Relaxed structures: Os(0001) on Ta-ended TaN(0001) (tungsten carbide structure)

The metal film is strained to fit the substrate, and the learned potential PET-MAD placed it. DFT then relaxed the substrate's upper half and the film's two nearest planes, with the rest of the film rigid.

The substrate's slab alone (36 N and 36 Ta atoms), relaxed in r2SCAN+rVV10:
72
Lattice="0 10.1492 0 -8.7895 5.0746 0 0 0 26.6662" pbc="T T F"
N -1.464 0.846 5.5
N -5.859 3.384 5.5
N -2.929 3.384 5.5
N -7.324 5.921 5.5
N -4.394 5.921 5.5
N -1.464 5.921 5.5
N -8.789 8.458 5.5
N -5.859 8.458 5.5
N -2.929 8.458 5.5
N -7.324 10.995 5.5
N -4.394 10.995 5.5
N -8.789 13.533 5.5
Ta 0 0 6.539
Ta -4.395 2.537 6.539
Ta -1.465 2.537 6.539
Ta -5.859 5.074 6.539
Ta -2.93 5.074 6.539
Ta 0 5.075 6.539
Ta -7.324 7.612 6.539
Ta -4.395 7.612 6.539
Ta -1.465 7.612 6.539
Ta -5.859 10.149 6.539
Ta -2.93 10.149 6.539
Ta -7.324 12.686 6.539
N -1.465 0.846 8.089
N -5.86 3.383 8.089
N -2.93 3.383 8.089
N 0 3.383 8.089
N -7.325 5.92 8.089
N -4.395 5.92 8.089
N -1.465 5.92 8.089
N -5.86 8.458 8.089
N -2.93 8.458 8.089
N 0 8.458 8.089
N -7.325 10.995 8.089
N -4.395 10.995 8.089
Ta 0 -0.001 9.496
Ta -4.395 2.537 9.496
Ta -1.465 2.537 9.496
Ta -5.86 5.074 9.496
Ta -2.93 5.074 9.496
Ta 0 5.074 9.496
Ta -7.325 7.611 9.496
Ta -4.395 7.611 9.496
Ta -1.465 7.611 9.496
Ta -5.86 10.149 9.496
Ta -2.93 10.149 9.496
Ta -7.325 12.686 9.496
N -1.465 0.846 10.913
N -5.86 3.383 10.913
N -2.93 3.383 10.913
N 0 3.383 10.913
N -7.325 5.92 10.913
N -4.395 5.92 10.913
N -1.465 5.92 10.913
N -5.86 8.457 10.913
N -2.93 8.457 10.913
N 0 8.457 10.913
N -7.325 10.995 10.913
N -4.395 10.995 10.913
Ta -1.468 2.534 12.368
Ta -5.863 5.072 12.368
Ta -2.933 5.072 12.368
Ta -0.003 5.072 12.368
Ta -7.328 7.609 12.368
Ta -4.398 7.609 12.368
Ta -1.468 7.609 12.368
Ta -5.863 10.146 12.368
Ta -2.933 10.146 12.368
Ta -0.003 10.146 12.368
Ta -7.328 12.684 12.368
Ta -4.398 12.684 12.368

The strained film alone (52 Os atoms), relaxed in r2SCAN+rVV10:
52
Lattice="0 10.1492 0 -8.7895 5.0746 0 0 0 26.6662" pbc="T T F"
Os -0.958 1.046 14.86
Os -1.634 3.779 14.86
Os -4.339 4.559 14.86
Os -7.043 5.34 14.86
Os -2.31 6.511 14.86
Os -5.015 7.292 14.86
Os -7.719 8.072 14.86
Os -0.282 8.463 14.86
Os -2.986 9.244 14.86
Os -5.691 10.024 14.86
Os -8.395 10.805 14.86
Os -3.662 11.976 14.86
Os -6.367 12.757 14.86
Os -2.085 2.217 16.9
Os -4.789 2.998 16.9
Os -0.057 4.169 16.9
Os -2.761 4.95 16.9
Os -5.466 5.73 16.9
Os -8.17 6.511 16.9
Os -0.733 6.901 16.9
Os -3.437 7.682 16.9
Os -6.142 8.463 16.9
Os -1.409 9.634 16.9
Os -4.113 10.414 16.9
Os -6.818 11.195 16.9
Os -7.494 13.928 16.9
Os -0.958 1.045 19.008
Os -1.635 3.778 19.008
Os -4.339 4.559 19.008
Os -7.043 5.339 19.008
Os -2.311 6.511 19.008
Os -5.015 7.291 19.008
Os -7.72 8.072 19.008
Os -0.282 8.462 19.008
Os -2.987 9.243 19.008
Os -5.691 10.024 19.008
Os -8.396 10.804 19.008
Os -3.663 11.975 19.008
Os -6.367 12.756 19.008
Os -2.085 2.217 21.163
Os -4.79 2.997 21.163
Os -0.057 4.168 21.163
Os -2.761 4.949 21.163
Os -5.466 5.73 21.163
Os -8.17 6.51 21.163
Os -0.733 6.901 21.163
Os -3.437 7.682 21.163
Os -6.142 8.462 21.163
Os -1.409 9.633 21.163
Os -4.114 10.414 21.163
Os -6.818 11.195 21.163
Os -7.494 13.927 21.163
